Relaxed surfaces of CdGaON (Pca21)

Miller indices refer to the conventional cell with roughly a = 5.8 Å, b = 7.0 Å, c = 5.3 Å. A slab's termination, or an adsorbate's site, needn't be the most stable one. Unless it was free, the lattice is the bulk crystal's, which may come from another functional.

A (100) slab (8 Cd, 8 Ga, 8 N and 8 O atoms), relaxed in r2SCAN+rVV10:
32
Lattice="5.3355 0 0 0 6.9067 0 0 0 24.2629" pbc="T T F"
N 4.654 2.823 7.163
Ga 2.917 2.7 7.634
Cd 2.785 5.902 7.592
O 4.933 5.871 7.605
Cd 0.012 1.004 8.03
O 2.254 1.027 8.069
Ga 0.021 4.184 8.273
N 1.941 4.098 8.416
N 4.622 4.106 10.093
Ga 2.712 4.187 10.23
Cd 2.673 0.988 10.331
O 4.932 1.055 10.37
O 2.251 5.864 10.978
Cd 5.308 5.932 11.046
Ga 0.027 2.716 11.186
N 1.947 2.795 11.298
N 4.615 2.795 12.964
Ga 2.695 2.716 13.077
Cd 2.64 5.932 13.217
O 4.918 5.864 13.285
Cd 0.006 0.988 13.932
O 2.264 1.055 13.893
Ga 0.044 4.187 14.033
N 1.954 4.106 14.17
N 4.609 4.098 15.847
Ga 2.689 4.184 15.99
Cd 2.679 1.004 16.233
O 4.921 1.027 16.194
Ga 0.249 2.7 16.629
Cd 0.117 5.902 16.671
O 2.265 5.871 16.658
N 1.986 2.823 17.1

A (100) slab (12 Cd, 12 Ga, 12 N and 12 O atoms), relaxed in r2SCAN+rVV10 with the first 20 atoms held:
48
Lattice="5.3355 0 0 0 6.9067 0 0 0 30.0526" pbc="T T F"
Ga 0.058 2.726 11.213
N 1.979 2.803 11.283
N 4.647 2.803 12.98
Ga 2.726 2.726 13.05
Cd 2.675 5.909 13.166
O 4.95 5.863 13.3
O 2.282 1.044 13.858
Cd 0.007 0.998 13.992
Ga 0.058 4.18 14.108
N 1.979 4.104 14.178
N 4.647 4.104 15.875
Ga 2.726 4.18 15.945
Cd 2.675 0.998 16.061
O 4.95 1.044 16.195
O 2.282 5.863 16.752
Cd 0.007 5.909 16.887
Ga 0.058 2.726 17.002
N 1.979 2.803 17.073
Ga 2.726 2.726 18.84
N 4.647 2.803 18.769
N 4.693 2.829 7.163
Ga 2.953 2.707 7.621
Cd 2.819 5.911 7.58
O 4.966 5.878 7.615
Cd 0.043 1.011 8.047
O 2.286 1.035 8.058
Ga 0.056 4.19 8.28
N 1.978 4.105 8.402
N 4.659 4.111 10.101
Ga 2.749 4.192 10.212
Cd 2.71 0.996 10.316
O 4.966 1.065 10.384
O 2.278 5.87 10.957
Cd 5.331 5.939 11.07
Cd 2.664 5.939 18.982
O 4.946 5.87 19.096
Cd 0.043 0.996 19.736
O 2.298 1.065 19.669
Ga 0.081 4.192 19.84
N 1.991 4.111 19.952
N 4.646 4.105 21.65
Ga 2.723 4.19 21.772
Cd 2.711 1.011 22.006
O 4.954 1.035 21.995
Ga 0.285 2.707 22.432
O 2.298 5.878 22.438
Cd 0.151 5.911 22.473
N 2.025 2.829 22.89
